Relaxed structures: I41/amd BaCu2O2(100) on Fm-3m Ba2MgWO6(111)

1 cell of BaCu2O2(100) on 2 of Ba2MgWO6(111), with [010] along [1-10]; the film is strained by +0.3% and −1.4% in the plane and +1.0% along its normal. The learned potential PET-MAD placed the film on the substrate, for up to three pairs of terminations. DFT then relaxed up to 6 Å on each side of the interface, with the rest of the substrate held and the rest of the film rigid, and the same atoms of each slab alone.

The interface (30 Ba, 28 Cu, 8 Mg, 76 O and 8 W atoms), relaxed in r2SCAN+rVV10:
150
Lattice="-2.8552 4.9454 0 -8.5656 -4.9454 0 0 0 51.2" pbc="T T F"
Mg -2.86 -1.651 6.851
O -2.859 0.101 7.414
O -4.197 2.421 7.419
Ba -11.287 0.075 7.497
O -7.217 2.425 7.471
O -7.057 -2.514 7.63
Ba -5.851 -0.082 7.618
O -8.562 0.088 7.631
O -1.51 2.428 7.571
W -5.747 -3.318 8.633
W -2.816 1.67 8.583
O -4.236 0.848 9.696
O -1.504 0.822 9.713
O -2.892 3.225 9.718
O -5.668 -1.701 9.778
Ba -8.557 -1.644 9.776
O -9.939 0.855 9.795
O -7.161 0.884 9.777
Ba -5.729 3.285 9.934
Mg -8.564 -4.945 10.985
Mg -5.711 0 10.972
Ba -5.71 -3.297 12.158
O -8.566 -3.224 12.209
O -9.93 -0.86 12.209
O -7.201 -0.86 12.209
O -4.22 -0.86 12.209
O -1.49 -0.861 12.209
Ba -2.855 1.649 12.158
O -5.71 1.721 12.209
W -8.566 -1.648 13.324
W -2.855 -1.648 13.324
O -9.93 -2.436 14.438
O -7.201 -2.436 14.438
O -4.22 -2.436 14.438
O -8.566 -0.072 14.438
O -2.855 -0.072 14.438
O -4.346 2.509 14.438
Ba -5.71 0 14.489
Ba 0 0 14.489
Mg -5.71 -3.297 15.655
Mg -2.855 1.649 15.655
Ba -8.566 -1.648 16.82
Ba -2.855 -1.648 16.82
O -7.201 -4.157 16.872
O -5.71 -1.576 16.872
O -7.075 0.788 16.872
O -4.346 0.788 16.872
O -1.365 0.788 16.872
O -2.855 3.369 16.872
W -5.71 0 17.986
W 0 0 17.986
O -8.566 -3.369 19.101
O -10.056 -0.788 19.101
O -7.075 -0.788 19.101
O -4.346 -0.788 19.101
O -1.365 -0.788 19.101
O -5.71 1.576 19.101
Ba -5.71 -3.297 19.152
Ba -2.855 1.649 19.152
Mg -8.587 -1.658 20.295
Mg -2.848 -1.628 20.33
Ba -5.677 0.025 21.445
O -7.075 -2.483 21.549
O -4.336 -2.494 21.524
Ba -0.033 -0.014 21.533
O -8.555 0.082 21.543
O -2.869 0.065 21.543
O -4.223 2.445 21.582
O -1.491 2.421 21.557
W -5.703 -3.276 22.642
W -2.888 1.648 22.733
Ba -8.582 -1.619 23.636
O -1.502 0.775 23.738
O -5.689 -1.704 23.773
Ba -2.838 -1.628 23.788
O -4.28 0.826 23.775
O -9.849 0.898 23.777
O -7.178 0.909 23.763
O -2.781 3.15 23.811
Mg -5.824 -0.04 24.844
Cu -0.505 0.319 25.203
Ba -5.907 -3.31 26.181
O -7.185 -0.779 26.187
O -3.685 -1.978 26.48
Cu -3.435 -0.193 26.722
Cu -4.898 2.239 26.744
O -8.146 -4.627 26.778
Ba -9.74 -2.059 26.902
O -3.269 1.563 27.079
Cu -6.459 -0.303 27.806
Cu -0.679 -0.213 28.147
Ba -3.99 -2.139 29.416
O -5.627 0.224 29.356
O -6.176 -3.402 29.548
Cu -7.863 -2.734 29.523
O -9.568 -2.058 29.549
O -1.714 -0.802 29.535
Cu -9.282 -0.248 29.541
Ba -3.316 1.56 29.679
Cu -6.526 -0.33 30.85
Cu -0.744 -0.22 30.963
O -8.359 -4.55 32.391
Ba -6.069 -3.34 32.393
Ba -9.648 -2.083 32.391
O -3.836 -2.05 32.389
O -7.354 -0.88 32.393
Cu -3.572 -0.245 32.393
O -3.306 1.56 32.396
Cu -4.997 2.229 32.392
Cu -6.429 -0.241 33.828
Cu -0.719 -0.241 33.83
O -6.161 -3.386 35.27
Cu -7.853 -2.716 35.267
O -9.546 -2.05 35.264
Ba -3.937 -2.083 35.265
O -1.643 -0.88 35.267
Cu -9.282 -0.245 35.267
O -5.504 0.396 35.266
Ba -3.214 1.605 35.267
Cu -6.429 -0.241 36.705
Cu -0.719 -0.241 36.703
O -8.359 -4.55 38.14
Ba -6.069 -3.34 38.142
Ba -9.648 -2.083 38.14
O -3.836 -2.05 38.138
O -7.354 -0.88 38.142
Cu -3.572 -0.245 38.142
O -3.306 1.56 38.145
Cu -4.997 2.229 38.141
Cu -6.429 -0.241 39.577
Cu -0.719 -0.241 39.579
Ba -3.955 -2.112 41.028
O -1.635 -0.814 41.016
Ba -3.267 1.57 41.018
O -6.191 -3.405 41.071
Cu -7.903 -2.751 41.089
O -9.605 -2.075 41.085
Cu -9.337 -0.266 41.087
O -5.569 0.302 41.083
Cu -0.409 -0.077 42.211
Cu -6.635 -0.364 42.432
O -3.91 -2.097 43.747
O -3.434 1.473 43.725
O -7.603 -0.987 43.809
Cu -3.69 -0.307 43.895
Cu -5.102 2.147 43.897
O -8.331 -4.644 43.953
Ba -6.069 -3.312 43.953
Ba -9.764 -2.166 43.964
Cu -1.358 -0.618 44.336

The strained slab of I41/amd BaCu2O2(100) alone (14 Ba, 28 Cu and 28 O atoms), relaxed in r2SCAN+rVV10:
70
Lattice="-2.8552 4.9454 0 -8.5656 -4.9454 0 0 0 32" pbc="T T F"
Cu -1.342 -0.616 6.994
O -8.323 -4.645 7.32
Ba -6.065 -3.328 7.341
Ba -9.759 -2.175 7.332
O -7.616 -0.968 7.421
Cu -3.674 -0.315 7.351
Cu -5.098 2.156 7.35
O -3.896 -2.094 7.458
O -3.444 1.463 7.506
Cu -6.604 -0.356 8.778
Cu -0.381 -0.062 9.09
O -5.542 0.28 10.141
O -6.173 -3.401 10.187
Cu -7.882 -2.745 10.165
O -9.583 -2.07 10.168
Ba -3.923 -2.106 10.242
Cu -9.311 -0.262 10.165
O -1.634 -0.798 10.267
Ba -3.256 1.579 10.266
Cu -6.436 -0.279 11.623
Cu -0.731 -0.229 11.722
O -8.324 -4.534 13.106
Ba -6.033 -3.324 13.107
Ba -9.612 -2.068 13.105
O -3.8 -2.035 13.104
O -7.318 -0.864 13.107
Cu -3.536 -0.229 13.107
O -3.27 1.576 13.111
Cu -4.962 2.245 13.107
Cu -6.393 -0.225 14.543
Cu -0.683 -0.225 14.545
O -6.125 -3.37 15.985
Cu -7.817 -2.701 15.981
Ba -3.902 -2.068 15.98
O -9.51 -2.035 15.978
O -1.607 -0.864 15.982
Cu -9.246 -0.229 15.982
O -5.468 0.411 15.98
Ba -3.178 1.621 15.982
Cu -6.393 -0.225 17.419
Cu -0.683 -0.225 17.418
O -8.324 -4.534 18.855
Ba -6.033 -3.324 18.856
Ba -9.612 -2.068 18.854
O -3.8 -2.035 18.853
O -7.318 -0.864 18.856
Cu -3.536 -0.229 18.856
O -3.27 1.576 18.86
Cu -4.962 2.245 18.856
Cu -6.393 -0.225 20.292
Cu -0.683 -0.225 20.294
Ba -3.919 -2.096 21.742
O -1.6 -0.798 21.73
Ba -3.231 1.585 21.733
O -6.156 -3.389 21.786
Cu -7.867 -2.736 21.804
O -9.569 -2.06 21.799
Cu -9.301 -0.25 21.802
O -5.534 0.318 21.797
Cu -0.373 -0.061 22.925
Cu -6.599 -0.349 23.147
O -3.398 1.489 24.44
O -3.874 -2.082 24.462
O -7.567 -0.971 24.524
Cu -3.654 -0.292 24.609
Cu -5.066 2.163 24.611
O -8.295 -4.628 24.668
Ba -6.033 -3.297 24.668
Ba -9.728 -2.15 24.678
Cu -1.322 -0.603 25.051
